Relaxed point defects in LiSiAsTe (Pca21)

Each is one defect in a periodic cell, named by the atoms that it adds and removes. Nearby atoms may have rearranged, and its site needn't be the most stable one. Unless it was free, the lattice is the bulk crystal's, which may come from another functional.

One Te vacancy (As16Li16Si16Te15, charge +2), relaxed in r2SCAN:
63
Lattice="0 0 12.6118 -6.7972 -9.3955 6.3059 6.7972 -9.3955 6.3059" pbc="T T T"
Te 0.08 -3.289 2.468
Si -0.683 -1.019 3.094
Te 0.05 -6.157 5.495
As -0.526 -0.95 5.482
Li -2.712 -6.126 5.696
Li 3.886 -6.071 5.87
Li 0.43 -3.317 6.08
Si 0.703 -8.412 6.263
Te -3.345 -6.276 8.504
As 3.867 -10.39 8.64
As 0.466 -8.423 8.645
As -2.915 -10.492 8.667
Te 3.437 -6.147 8.669
Te 0.269 -12.625 8.835
Te -0.064 -3.258 8.797
Li -0.684 -6.111 9.182
Si -0.645 -10.384 9.4
Si -4.027 -8.489 9.354
Si 2.74 -8.409 9.361
Li -4.091 -12.786 9.522
Li 2.982 -12.709 9.5
Li 0.601 -12.849 11.692
As -3.899 -8.335 11.749
As -0.5 -10.374 11.81
As 2.89 -8.367 11.76
As -0.48 -1.009 11.783
Te -0.25 -6.139 11.919
Te -0.153 -15.552 12.113
Te -3.581 -12.562 12.235
Te 3.258 -12.63 12.27
Li 0.683 -3.387 12.338
Si -2.747 -10.248 12.525
Si 0.62 -8.38 12.454
Li -2.93 -5.954 12.511
Li 3.941 -6.024 12.505
Si 0.632 -17.861 12.572
Si 4.027 -10.283 12.571
As 0.51 -17.929 14.948
As -2.868 -10.332 14.917
As 0.623 -8.322 14.87
As 3.847 -10.249 14.954
Te -3.389 -6.147 15.227
Te 3.613 -6.042 15.237
Li -0.592 -15.623 15.274
Li -4.111 -12.768 15.298
Li 3.788 -12.901 15.357
Li -0.662 -6.008 15.405
Si 6.095 -10.328 15.7
Si -4.125 -8.457 15.751
Si 2.826 -8.311 15.793
Si -0.836 -9.751 15.851
Te -3.411 -12.718 18.03
Te -0.212 -15.544 18.105
Te 3.206 -12.678 18.074
As -0.514 -10.324 18.071
As -3.911 -8.513 18.12
As 2.954 -8.495 18.16
Li 0.572 -12.865 18.74
Si 0.623 -17.776 18.788
Si 4.053 -10.478 18.85
Si -2.801 -10.483 18.869
As 0.47 -17.829 21.203
Li -0.458 -15.435 21.961

One Te vacancy (As16Li16Si16Te15, charge +1, atomic moments summing to 0.4 μB), relaxed in r2SCAN:
63
Lattice="0 0 12.6118 -6.7972 -9.3955 6.3059 6.7972 -9.3955 6.3059" pbc="T T T"
Te 0.072 -3.279 2.446
Si -0.68 -1.014 3.091
Te 0.003 -6.175 5.532
As -0.52 -0.946 5.484
Li -2.743 -6.14 5.725
Li 3.888 -6.087 5.844
Li 0.465 -3.326 6.089
Si 0.656 -8.458 6.24
Te -3.335 -6.269 8.54
As -2.905 -10.483 8.646
As 3.869 -10.368 8.634
As 0.463 -8.441 8.632
Te 3.406 -6.135 8.656
Te -0.06 -3.231 8.802
Te 0.27 -12.637 8.893
Li -0.655 -6.122 9.164
Si -0.647 -10.384 9.42
Si -4.016 -8.494 9.366
Si 2.727 -8.398 9.362
Li -4.082 -12.777 9.452
Li 2.98 -12.685 9.499
Li 0.596 -12.817 11.723
As -0.507 -10.353 11.827
As -3.896 -8.36 11.763
As 2.891 -8.361 11.759
As -0.494 -0.986 11.776
Te -0.227 -6.139 11.905
Te -0.144 -15.545 12.142
Te -3.56 -12.589 12.153
Te 3.27 -12.627 12.258
Li 0.65 -3.38 12.295
Si 0.635 -8.374 12.513
Li -2.901 -5.971 12.509
Li 3.962 -6.015 12.524
Si 0.652 -17.858 12.575
Si -2.758 -10.281 12.563
Si 4.03 -10.275 12.567
As -2.87 -10.312 14.939
As 3.838 -10.233 14.946
As 0.513 -8.272 14.918
As 0.521 -17.925 14.953
Te -3.421 -6.103 15.218
Li -0.625 -15.626 15.27
Li -4.084 -12.689 15.31
Te 3.608 -6.049 15.252
Li 3.785 -12.88 15.363
Li -0.704 -5.979 15.449
Si 6.087 -10.295 15.692
Si -0.631 -10.18 15.705
Si -4.088 -8.442 15.725
Si 2.744 -8.312 15.754
Te -0.196 -15.525 18.093
Te -3.435 -12.709 18.06
Te 3.214 -12.675 18.088
As -0.487 -10.397 18.081
As -3.901 -8.511 18.1
As 2.91 -8.493 18.133
Si 0.623 -17.762 18.791
Li 0.567 -12.806 18.789
Si -2.754 -10.463 18.84
Si 4.037 -10.454 18.839
As 0.482 -17.8 21.207
Li -0.467 -15.437 21.996

One As vacancy (As15Li16Si16Te16, charge -3), relaxed in r2SCAN:
63
Lattice="0 0 12.6118 -6.7972 -9.3955 6.3059 6.7972 -9.3955 6.3059" pbc="T T T"
Te 0.302 -2.789 2.527
As -0.528 -0.812 5.324
Te -0.257 -6.169 5.613
Li 0.591 -3.164 5.634
Si 0.625 -8.418 6.197
Li -2.978 -6.144 6.314
Li 4.05 -6.12 6.261
Si -6.058 -8.804 6.763
Te 0.079 -3.215 8.506
As -2.904 -10.361 8.588
As 4.065 -10.25 8.615
As 0.457 -8.438 8.602
Te 0.149 -12.717 8.93
Te 3.384 -6.116 8.915
Te -3.434 -6.235 9.013
Li -3.839 -12.732 9.132
Li 2.93 -12.601 9.091
Si 6.577 -9.601 9.051
Si -4.507 -8.626 9.221
Li -0.667 -6.018 9.219
Si 2.715 -8.482 9.343
Si -0.678 -10.384 9.362
Si -0.672 -0.987 9.355
As -3.951 -8.568 11.694
As 2.872 -8.473 11.749
As -0.526 -1.027 11.729
As -0.507 -10.319 11.761
Te -3.39 -12.748 11.902
Te 3.366 -12.666 11.866
Li -2.945 -6.165 12.04
Te -0.145 -6.077 12
Li 0.602 -12.73 12.174
Li 4.072 -6.109 12.279
Si -2.765 -10.411 12.516
Si 4.098 -10.367 12.509
Si 0.629 -8.38 12.521
Li 0.664 -3.268 12.481
Te -0.019 -15.774 12.57
As -2.895 -10.36 14.908
As 3.861 -10.378 14.904
As 0.492 -8.385 14.926
Te -3.389 -6.157 14.934
Te 0.109 -12.616 14.962
Te 3.692 -6.192 15.086
Li -0.618 -15.603 15.34
Li -0.652 -5.893 15.374
Li 2.807 -12.798 15.512
Li -4.063 -12.681 15.456
Si -0.638 -10.365 15.663
Si -4.032 -8.434 15.713
Si 2.763 -8.421 15.679
Te -0.029 -15.569 18.053
Te -3.439 -12.675 18.15
As -0.465 -10.397 18.066
As -3.953 -8.506 18.089
As 2.897 -8.415 18.076
Te 3.162 -12.626 18.304
Li 0.468 -12.836 18.788
Si -2.724 -10.37 18.819
Si 0.644 -17.833 18.897
Si 4.041 -10.367 18.859
As 0.495 -17.806 21.292
Li -0.486 -15.561 22.416

One As vacancy (As15Li16Si16Te16, charge -1), loosely relaxed in r2SCAN:
63
Lattice="0 0 12.6118 -6.7972 -9.3955 6.3059 6.7972 -9.3955 6.3059" pbc="T T T"
Te 0.335 -3.082 2.608
Si -0.233 -0.689 3.21
As -0.46 -0.918 5.583
Te -0.287 -6.193 5.757
Li 0.585 -3.345 5.891
Si 0.657 -8.454 6.239
Li 4.066 -6.142 6.215
Li -3.027 -6.013 6.302
Si -5.781 -8.546 6.438
As -3.088 -10.435 8.469
As 0.54 -8.471 8.626
As 4.242 -10.136 8.697
Te -0.065 -3.27 8.706
Te -0.072 -12.632 8.823
Si -4.925 -8.817 8.8
Te -3.878 -6.4 8.89
Te 3.45 -6.078 8.899
Li 2.87 -12.569 8.985
Li -0.911 -6.238 9.047
Li -3.783 -12.814 9.425
Si -0.806 -10.298 9.36
Si 2.806 -8.389 9.444
Si -0.613 -0.949 9.421
As -4.037 -8.71 11.495
As -0.539 -10.33 11.744
Te 3.335 -12.64 11.777
As 2.881 -8.431 11.838
Te -0.211 -6.134 11.783
As -0.358 -0.962 11.832
Li -3.025 -6.355 11.86
Te -3.422 -12.777 12.17
Li 0.607 -12.696 12.193
Te -0.007 -15.668 12.376
Li 4 -6.01 12.361
Si -2.786 -10.386 12.535
Si 0.587 -8.368 12.508
Li 0.64 -3.387 12.456
Si 4.048 -10.384 12.555
Te -3.376 -6.119 14.77
As -2.854 -10.318 14.91
As 0.49 -8.3 14.929
Te 0.309 -12.495 14.982
As 3.904 -10.338 14.976
Te 3.683 -6.147 15.129
Li -4.107 -12.664 15.181
Li -0.473 -15.287 15.282
Si -3.972 -8.371 15.616
Li -0.738 -5.913 15.587
Si -0.596 -10.297 15.661
Si 2.763 -8.377 15.689
Li 2.931 -12.698 15.8
Te -3.494 -12.658 17.926
As -3.693 -8.423 17.967
Te -0.127 -15.605 18.083
As -0.414 -10.425 18.057
As 2.919 -8.377 18.093
Te 3.362 -12.564 18.574
Li 0.575 -12.848 18.706
Si -2.702 -10.445 18.724
Si 0.711 -17.8 18.911
Si 4.191 -10.238 18.92
As 0.544 -17.791 21.299
Li -0.463 -15.502 22.238

One As vacancy (As15Li16Si16Te16, charge -2, atomic moments summing to 0.5 μB), loosely relaxed in r2SCAN:
63
Lattice="0 0 12.6118 -6.7972 -9.3955 6.3059 6.7972 -9.3955 6.3059" pbc="T T T"
Te 0.403 -2.726 2.461
As -0.509 -0.758 5.263
Te -0.28 -6.167 5.63
Li 0.536 -3.125 5.622
Si 0.615 -8.414 6.194
Li -3.02 -6.126 6.233
Li 3.928 -6.099 6.314
Si -6.215 -8.823 6.502
Te 0.008 -3.248 8.484
As -2.854 -10.447 8.646
As 4.288 -10.055 8.579
As 0.489 -8.424 8.602
Si -6.596 -9.536 8.845
Te -3.53 -6.347 8.926
Te 0.266 -12.68 8.978
Li 3.089 -12.416 9.001
Te 3.373 -6.042 8.993
Li -3.803 -12.816 9.186
Li -0.736 -6.065 9.241
Si 2.76 -8.436 9.333
Si -0.72 -1.011 9.303
Si -0.615 -10.375 9.391
Si -4.33 -8.714 9.46
As 2.869 -8.477 11.742
As -0.607 -1.149 11.672
Te 3.45 -12.662 11.786
As -0.492 -10.328 11.788
As -3.918 -8.553 11.833
Te -3.433 -12.745 11.943
Te -0.215 -6.094 12.018
Li 0.692 -12.709 12.12
Li -3.011 -6.101 12.159
Li 4.1 -6.144 12.196
Li 0.702 -3.357 12.447
Te -0.158 -15.809 12.483
Si 4.126 -10.359 12.48
Si 0.626 -8.38 12.528
Si -2.741 -10.444 12.569
Te 0.147 -12.619 14.937
As 3.821 -10.387 14.876
As 0.48 -8.417 14.93
As -2.908 -10.391 14.956
Te 3.654 -6.196 14.998
Te -3.445 -6.177 15.068
Li -0.62 -15.461 15.326
Li -0.694 -6.051 15.416
Li -4.145 -12.681 15.452
Li 2.815 -12.786 15.614
Si -0.644 -10.393 15.686
Si 2.751 -8.415 15.658
Si -4.085 -8.473 15.754
Te 0.026 -15.552 18.068
Te -3.411 -12.686 18.135
As -0.496 -10.39 18.092
As 2.876 -8.398 18.051
As -4 -8.532 18.161
Te 3.085 -12.616 18.381
Li 0.374 -12.83 18.834
Si 0.622 -17.829 18.921
Si -2.747 -10.402 18.867
Si 3.988 -10.344 18.869
As 0.457 -17.821 21.314
Li -0.527 -15.505 22.32

One Li vacancy (As16Li15Si16Te16, charge -1), relaxed in r2SCAN:
63
Lattice="0 0 12.6118 -6.7972 -9.3955 6.3059 6.7972 -9.3955 6.3059" pbc="T T T"
Te 0.154 -3.221 2.543
Si -0.655 -0.942 3.091
As -0.514 -0.909 5.482
Te -0.164 -6.186 5.675
Li 0.579 -3.312 5.897
Li -2.904 -6.041 6.045
Si 0.645 -8.473 6.207
Li 4.032 -6.027 6.182
As -2.877 -10.287 8.622
As 3.898 -10.32 8.621
As 0.519 -8.401 8.615
Te 0.12 -3.285 8.681
Te 0 -12.608 8.751
Te -3.363 -6.086 8.804
Li 2.731 -12.695 8.89
Te 3.654 -6.141 8.929
Li -3.866 -12.702 9.086
Li -0.627 -6.058 9.172
Si -0.633 -10.334 9.398
Si -4.064 -8.392 9.39
Si 2.762 -8.403 9.419
Si -0.659 -1.043 9.381
Te 3.341 -12.636 11.732
Te -0.102 -15.594 11.823
As -0.469 -10.323 11.783
As -3.871 -8.472 11.785
As 2.901 -8.419 11.815
As -0.505 -1.013 11.786
Te -3.473 -12.671 11.859
Te -0.187 -6.133 11.938
Li 0.598 -12.741 12.079
Li -2.957 -5.995 12.331
Li 4.154 -6.027 12.252
Li 0.557 -3.367 12.433
Si 0.653 -17.845 12.525
Si -2.725 -10.41 12.539
Si 4.021 -10.394 12.537
Si 0.636 -8.381 12.57
As 0.479 -17.791 14.936
Te 0.049 -12.656 14.853
As -2.917 -10.393 14.937
As 3.863 -10.43 14.942
As 0.492 -8.456 14.967
Te 3.487 -6.19 14.996
Te -3.29 -6.173 15.127
Li -0.568 -6.072 15.537
Li -3.984 -12.763 15.551
Li 2.639 -12.744 15.722
Si -0.654 -10.42 15.693
Si -4.056 -8.453 15.699
Si 2.759 -8.448 15.693
Li -0.403 -15.355 15.771
As -0.429 -10.491 18.097
As -3.878 -8.461 18.091
As 2.92 -8.386 18.089
Te -3.537 -12.646 18.298
Te 3.069 -12.563 18.412
Te 0.136 -15.423 18.473
Si -2.692 -10.377 18.843
Si 4.035 -10.348 18.841
Si 0.678 -17.802 18.867
As 0.483 -17.89 21.255
Li -0.547 -15.466 21.652

One Si vacancy (As16Li16Si15Te16, charge -4), relaxed in r2SCAN:
63
Lattice="0 0 12.6118 -6.7972 -9.3955 6.3059 6.7972 -9.3955 6.3059" pbc="T T T"
Te 0.064 -3.325 2.389
Si -0.577 -0.989 3.112
As -0.474 -1.02 5.526
Te -0.512 -6.191 5.735
Li 4.448 -6.17 5.894
Li 0.559 -3.444 6.146
Si 0.582 -8.372 6.22
Li -3.611 -6.32 6.198
As -6.234 -8.703 8.373
As -2.885 -10.323 8.55
As 3.942 -10.407 8.599
As 0.535 -8.423 8.628
Te 3.558 -6.19 8.631
Te 0.137 -12.624 8.757
Te 0.166 -3.211 8.891
Li -3.98 -12.719 9.032
Te -3.305 -6.206 8.989
Li -0.562 -6.041 9.161
Li 2.864 -12.774 9.256
Si -0.662 -10.346 9.346
Si 2.814 -8.449 9.341
Si -4.185 -8.522 9.409
As -0.499 -10.315 11.747
As -3.875 -8.491 11.795
As 2.931 -8.388 11.758
Te -3.507 -12.673 11.864
Te 0.007 -6.08 11.915
Te 3.293 -12.611 11.992
Li -2.793 -6.049 12.079
Te 0.344 -15.254 12.247
Li 0.547 -12.634 12.192
Li 0.641 -2.691 12.307
Si 4.072 -10.33 12.536
Si 0.662 -8.377 12.518
Li 4.083 -6.059 12.527
Si -2.748 -10.412 12.556
As 3.873 -10.355 14.912
As -2.882 -10.337 14.942
As 0.512 -8.335 14.929
Te -3.367 -6.164 14.914
Li -0.381 -15.734 15.038
Te 0.03 -12.561 14.95
Te 3.737 -6.177 15.276
Li 2.736 -12.75 15.376
Li -3.884 -12.756 15.627
Li -0.725 -5.993 15.595
Si -0.622 -10.303 15.697
Si 2.762 -8.425 15.737
Si 6.082 -10.323 15.827
Si -4.048 -8.441 15.763
Te -0.138 -15.645 17.981
As -0.437 -10.371 18.083
As 6.183 -9.843 18.099
As -4.256 -8.714 18.063
As 2.849 -8.432 18.126
Te 3.122 -12.668 18.175
Te -3.414 -12.72 18.341
Li 0.428 -12.841 18.63
Si -2.733 -10.302 18.736
Si 4.047 -10.422 18.769
Si 0.664 -17.84 18.852
As 0.496 -17.837 21.241
Li -0.284 -15.485 22.282

One Si vacancy (As16Li16Si15Te16, charge -3, atomic moments summing to 0.5 μB), relaxed in r2SCAN:
63
Lattice="0 0 12.6118 -6.7972 -9.3955 6.3059 6.7972 -9.3955 6.3059" pbc="T T T"
Te 0.053 -3.307 2.303
Si -0.554 -0.997 3.082
As -0.456 -1.041 5.502
Te -0.434 -6.165 5.744
Li 4.416 -6.22 5.865
Si 0.577 -8.384 6.235
Li -3.403 -6.125 6.236
Li 0.588 -3.441 6.218
As -6.141 -8.734 8.287
As 3.959 -10.377 8.592
As -2.883 -10.332 8.605
As 0.533 -8.445 8.639
Te 3.546 -6.182 8.614
Te 0.118 -12.654 8.78
Te 0.153 -3.204 8.943
Te -3.271 -6.181 9.021
Li -4.01 -12.733 9.055
Li -0.531 -6.057 9.144
Li 2.876 -12.75 9.152
Si 2.813 -8.438 9.344
Si -0.65 -10.369 9.377
Si -4.139 -8.494 9.443
As -0.498 -10.337 11.778
As -3.876 -8.479 11.825
As 2.929 -8.403 11.76
Te -3.503 -12.676 11.893
Te 3.298 -12.607 11.902
Te 0.017 -6.095 11.919
Li -2.769 -6.044 12.106
Li 0.521 -2.775 12.125
Te 0.356 -15.34 12.215
Li 0.576 -12.66 12.226
Si 4.078 -10.347 12.51
Si 0.658 -8.392 12.525
Li 4.067 -6.06 12.502
Si -2.755 -10.409 12.576
As 3.844 -10.381 14.887
As 0.492 -8.342 14.932
Li -0.398 -15.726 14.952
Te 0.029 -12.573 15.007
As -2.904 -10.339 14.973
Te -3.372 -6.181 14.956
Te 3.709 -6.191 15.263
Li 2.723 -12.751 15.476
Li -3.873 -12.768 15.609
Li -0.71 -5.978 15.607
Si -0.643 -10.303 15.715
Si 2.741 -8.446 15.727
Si 6.041 -10.313 15.809
Si -4.097 -8.433 15.778
Te -0.144 -15.678 17.916
As -0.506 -10.355 18.107
As 6.162 -9.826 18.066
As -4.097 -8.509 18.136
As 2.834 -8.457 18.116
Te 3.133 -12.676 18.241
Te -3.484 -12.69 18.339
Li 0.402 -12.846 18.627
Si 0.656 -17.851 18.843
Si 4.05 -10.415 18.773
Si -2.79 -10.314 18.803
As 0.458 -17.83 21.235
Li -0.33 -15.482 22.241

One interstitial Te atom (As16Li16Si16Te17, charge -2), relaxed in r2SCAN:
65
Lattice="0 0 12.6118 -6.7972 -9.3955 6.3059 6.7972 -9.3955 6.3059" pbc="T T T"
Te 0.316 -3.322 2.438
Si -0.437 -1.024 2.993
Te 0.143 -6.12 5.263
Li -2.637 -6.045 5.293
As -0.414 -1.029 5.407
Li 4.125 -6.105 6.11
Li 0.498 -3.418 6.102
Si -6.025 -8.366 6.184
Si 0.627 -8.36 6.279
Te -2.094 -7.121 7.864
Te 0.285 -12.64 8.581
As -2.894 -10.556 8.647
As 4.102 -10.414 8.605
As 0.59 -8.391 8.674
Te 3.691 -6.251 8.842
Te 0.068 -3.323 8.828
Si -0.6 -10.425 9.28
Si -3.811 -8.329 9.263
Li -3.854 -12.849 9.438
Li 2.883 -12.657 9.356
Si 2.88 -8.548 9.361
Si -0.613 -1.004 9.389
Li -1.642 -5.269 9.834
As -0.487 -10.49 11.702
As -3.789 -8.473 11.696
Te -0.013 -15.526 11.76
As 2.914 -8.491 11.754
As -0.406 -0.9 11.775
Te -3.538 -12.759 12.142
Te 3.325 -12.663 12.109
Te -0.165 -6.219 12.056
Li 3.568 -6.042 12.318
Li 0.704 -3.314 12.272
Li -2.987 -6.051 12.423
Li 0.588 -12.8 12.452
Si -2.724 -10.435 12.52
Si 4.138 -10.343 12.537
Si 0.651 -8.554 12.488
Si -6.1 -8.473 12.457
As 0.676 -17.826 14.889
As -2.879 -10.346 14.905
As 3.935 -10.293 14.928
As 0.532 -8.456 14.893
Li -0.614 -6.095 15.03
Te 0.06 -12.601 15.143
Te -3.398 -6.125 15.122
Te 3.492 -6.119 15.073
Li -3.933 -12.801 15.223
Li 2.818 -12.617 15.207
Si -4.087 -8.484 15.635
Si -0.67 -10.311 15.716
Si 2.77 -8.378 15.738
Li -0.386 -15.495 15.8
Te 2.419 -15.084 16.32
Te -3.402 -12.673 17.991
As -3.788 -8.476 17.999
Te 3.449 -12.536 18.106
As -0.419 -10.355 18.102
As 2.927 -8.375 18.131
Li 0.688 -12.971 18.168
Te -0.461 -15.682 18.549
Si 4.146 -10.282 18.844
Si -2.683 -10.447 18.866
As 0.501 -17.902 21.157
Li -0.536 -15.45 21.563

One interstitial Te atom (As16Li16Si16Te17, charge -1, atomic moments summing to 0.5 μB), loosely relaxed in r2SCAN:
65
Lattice="0 0 12.6118 -6.7972 -9.3955 6.3059 6.7972 -9.3955 6.3059" pbc="T T T"
Te 0.249 -3.318 2.379
Si -0.487 -1.036 2.997
Te 0.057 -6.142 5.326
Li -2.696 -6.104 5.396
As -0.431 -1.034 5.408
Li 0.508 -3.426 6.095
Si -6.015 -8.404 6.183
Si 0.698 -8.371 6.234
Li 4.176 -6.082 6.158
Te -2.314 -6.941 8.16
Te 0.357 -12.64 8.574
As -2.854 -10.674 8.594
As 4.054 -10.408 8.589
As 0.532 -8.392 8.636
Te 0.102 -3.296 8.817
Te 3.636 -6.236 8.863
Si -0.573 -10.449 9.271
Si -3.839 -8.584 9.28
Si 2.819 -8.537 9.339
Li -3.95 -12.923 9.438
Li 2.927 -12.668 9.423
Si -0.604 -0.984 9.373
Li -1.647 -5.016 10.067
As -0.462 -10.483 11.696
As -3.778 -8.499 11.685
As 2.902 -8.494 11.729
Te 0.026 -15.546 11.79
As -0.404 -0.919 11.761
Te -3.524 -12.767 12.123
Te -0.192 -6.197 12.122
Te 3.334 -12.685 12.157
Li 3.717 -6.078 12.224
Li 0.75 -3.313 12.228
Li 0.596 -12.798 12.447
Si -2.699 -10.451 12.507
Si 4.12 -10.348 12.531
Si -6.076 -8.497 12.455
Si 0.647 -8.529 12.483
Li -3.008 -6.067 12.454
As 0.666 -17.869 14.885
As -2.873 -10.321 14.89
As 3.943 -10.279 14.917
As 0.543 -8.454 14.887
Te 3.535 -6.124 14.991
Te 0.002 -12.613 15.124
Li -0.6 -6.099 15.101
Li -3.907 -12.766 15.18
Li 2.741 -12.567 15.195
Te -3.379 -6.108 15.154
Si -4.064 -8.457 15.643
Li -0.444 -15.544 15.678
Si -0.663 -10.308 15.695
Si 2.789 -8.359 15.703
Te 2.33 -15.096 16.292
Te -3.363 -12.708 17.943
Te 3.439 -12.524 18.024
As -3.777 -8.521 18.012
As -0.397 -10.342 18.073
As 2.975 -8.347 18.103
Li 0.674 -12.813 18.235
Te -0.311 -15.646 18.474
Si -2.663 -10.493 18.812
Si 4.153 -10.283 18.828
As 0.515 -17.875 21.158
Li -0.497 -15.422 21.601

One interstitial As atom (As17Li16Si16Te16, charge +1), loosely relaxed in r2SCAN:
65
Lattice="0 0 12.6118 -6.7972 -9.3955 6.3059 6.7972 -9.3955 6.3059" pbc="T T T"
Te -0.05 -3.26 2.434
Si -0.692 -0.98 3.113
Te 0.271 -6.088 5.409
As -0.518 -0.909 5.501
Li 0.472 -3.273 6.147
Si 0.716 -8.387 6.238
Li 3.913 -5.97 6.181
As -2.393 -6.95 6.36
As 3.876 -10.327 8.635
As 0.454 -8.335 8.636
As -2.824 -10.472 8.664
Te -3.385 -6.249 8.768
Te 3.62 -6.146 8.936
Te 0.2 -3.284 8.867
Te 0.41 -12.589 9.044
Li -4.067 -12.844 9.081
Li 3.296 -12.711 9.444
Si -0.577 -10.336 9.448
Si 2.712 -8.405 9.389
Li -0.654 -5.965 9.42
Si -0.655 -1.023 9.412
Si -4.015 -8.59 9.455
Li 2.516 -15.091 11.346
As -0.465 -10.339 11.836
As -3.838 -8.511 11.835
As 2.857 -8.43 11.773
As -0.494 -1.061 11.804
Te -3.564 -12.679 11.863
Te -0.122 -15.613 11.963
Te -0.257 -6.154 12.129
Li 4.197 -6.151 12.058
Te 3.661 -12.754 12.242
Li 0.797 -12.595 12.214
Li 0.647 -3.403 12.283
Li -3.077 -6.021 12.402
Si 0.576 -17.912 12.6
Si -2.724 -10.47 12.567
Si 4.031 -10.317 12.573
Si -6.094 -8.433 12.572
Si 0.637 -8.412 12.622
Te 3.528 -6.173 14.924
As 0.534 -17.901 14.987
Te 0.06 -12.707 14.955
As -2.87 -10.449 14.969
As 3.895 -10.33 14.953
As 0.539 -8.492 15.004
Te -3.333 -6.228 15.146
Li 2.79 -12.649 15.34
Li -0.569 -6.125 15.263
Li -0.421 -15.494 15.531
Li -3.907 -12.797 15.68
Si -0.601 -10.446 15.708
Si -4.071 -8.534 15.68
Si 2.808 -8.389 15.742
Te 3.207 -12.641 18.134
As -0.421 -10.359 18.105
As -3.992 -8.692 18.094
As 2.99 -8.439 18.136
Te 0.167 -15.497 18.244
Te -3.391 -12.771 18.403
Li 0.595 -12.692 18.941
Si -2.648 -10.476 18.899
Si 4.049 -10.429 18.852
As 0.471 -17.863 21.272
Li -0.578 -15.396 21.745

One interstitial As atom (As17Li16Si16Te16, charge +3), loosely relaxed in r2SCAN:
65
Lattice="0 0 12.6118 -6.7972 -9.3955 6.3059 6.7972 -9.3955 6.3059" pbc="T T T"
Te 0.215 -3.291 2.381
Si -0.75 -1.16 3.14
As -0.461 -1.029 5.506
Li 3.969 -6.109 5.595
Li -2.944 -6.121 5.804
Te -0.179 -6.23 5.904
Li 0.52 -3.409 6.02
Si -6.087 -8.662 6.161
Si 0.688 -8.532 6.252
As -2.818 -10.419 8.62
As 3.838 -10.447 8.626
As -6.212 -8.785 8.561
As 0.566 -8.486 8.634
Te 3.806 -6.307 8.583
Te -3.76 -6.172 8.598
Te -0.058 -3.33 8.759
Li -0.805 -6.163 8.862
Te 0.074 -12.769 9.019
Li 2.811 -12.826 9.005
Si -0.671 -1.006 9.329
Li -3.931 -12.724 9.402
Si -0.578 -10.408 9.433
Si -3.988 -8.511 9.413
Si 2.822 -8.49 9.447
Te -0.056 -6.189 11.632
As -0.526 -1.102 11.717
Te 3.465 -12.665 11.781
As -0.431 -10.37 11.809
As -3.799 -8.425 11.793
As 2.945 -8.432 11.831
Li 0.716 -12.731 12.043
Te -3.527 -12.67 12.121
Te -0.05 -15.672 12.157
Li 0.525 -3.483 12.203
Si 4.073 -10.397 12.542
Si -6.072 -8.496 12.505
Si 0.658 -8.388 12.52
Si -2.68 -10.384 12.557
Li -2.612 -6.065 12.576
Li 3.905 -6.07 12.562
As -0.079 -15.742 14.943
Te 0.347 -12.53 14.931
As -2.839 -10.41 14.936
As 3.875 -10.367 14.912
As 0.489 -8.335 14.932
Li -4.13 -12.726 15.142
Te -3.208 -6.206 15.263
Te 3.557 -6.135 15.283
Li 3.067 -12.743 15.704
Si -0.584 -10.326 15.669
Si -3.992 -8.505 15.7
Si 2.734 -8.45 15.685
Li -0.483 -5.97 15.778
Li -1.551 -13.818 16.482
Te -3.51 -12.749 18.083
As -0.44 -10.468 18.072
As -3.84 -8.581 18.083
As 2.91 -8.522 18.065
Te -0.102 -15.605 18.185
Te 3.289 -12.764 18.411
Si -2.69 -10.506 18.822
Si 4.039 -10.446 18.846
Li 0.64 -12.773 18.93
As 0.558 -17.881 21.22
Li -0.561 -15.505 21.172

One interstitial As atom (As17Li16Si16Te16, charge -1), relaxed in r2SCAN:
65
Lattice="0 0 12.6118 -6.7972 -9.3955 6.3059 6.7972 -9.3955 6.3059" pbc="T T T"
Te 0.128 -3.323 2.54
Si -0.658 -1.058 3.133
As -0.49 -1.056 5.525
Te -0.194 -6.138 5.819
Li 0.721 -3.365 5.953
Si -6.115 -8.508 6.238
Si 0.636 -8.453 6.226
Li -2.928 -6.042 6.186
Li 3.924 -6.03 6.273
As 3.901 -10.387 8.62
As -2.919 -10.297 8.592
As 0.492 -8.501 8.606
Te 0.02 -12.653 8.742
Te 0.252 -3.205 8.736
Te -3.4 -6.086 8.878
Li -0.597 -6.076 8.891
Li -3.88 -12.769 8.964
Li 2.757 -12.72 8.983
Te 3.438 -6.217 8.962
Si -0.696 -10.363 9.381
Si 2.71 -8.518 9.434
Si -4.058 -8.417 9.432
Si -0.617 -0.982 9.38
Te -0.091 -6.129 11.674
Te -3.354 -12.717 11.802
Te 3.327 -12.712 11.781
As -0.436 -10.328 11.771
As -3.872 -8.546 11.809
As 2.921 -8.514 11.812
As -0.526 -1.01 11.775
Te -0.158 -15.599 12.099
Li 4.116 -6.113 12.07
Li 0.585 -12.717 12.176
Li -2.813 -6.117 12.167
Li 0.39 -3.4 12.424
Si -2.679 -10.443 12.534
Si 0.654 -8.324 12.535
Si 4.041 -10.47 12.578
Si -6.123 -8.51 12.579
As 0.695 -11.764 14.653
As 0.516 -17.965 14.934
As -2.799 -10.31 14.929
As 0.533 -8.02 14.921
As 3.9 -10.402 14.978
Te 3.75 -6.181 14.96
Te -3.35 -6.125 14.969
Li -0.585 -15.697 15.089
Si -0.494 -10.057 15.575
Si -4.015 -8.415 15.645
Si 2.796 -8.354 15.646
Li -3.792 -12.632 15.709
Li 2.773 -12.703 15.761
Li -0.767 -5.862 15.772
Te -0.973 -13.23 15.937
Te 0.066 -15.678 18.045
As -0.478 -10.344 17.971
As -3.88 -8.41 18.045
As 2.891 -8.364 18.064
Te 3.188 -12.614 18.414
Te -3.669 -12.61 18.497
Li 0.336 -12.787 18.554
Si -2.732 -10.337 18.813
Si 4.019 -10.312 18.842
As 0.518 -17.829 21.275
Li -0.42 -15.449 21.964
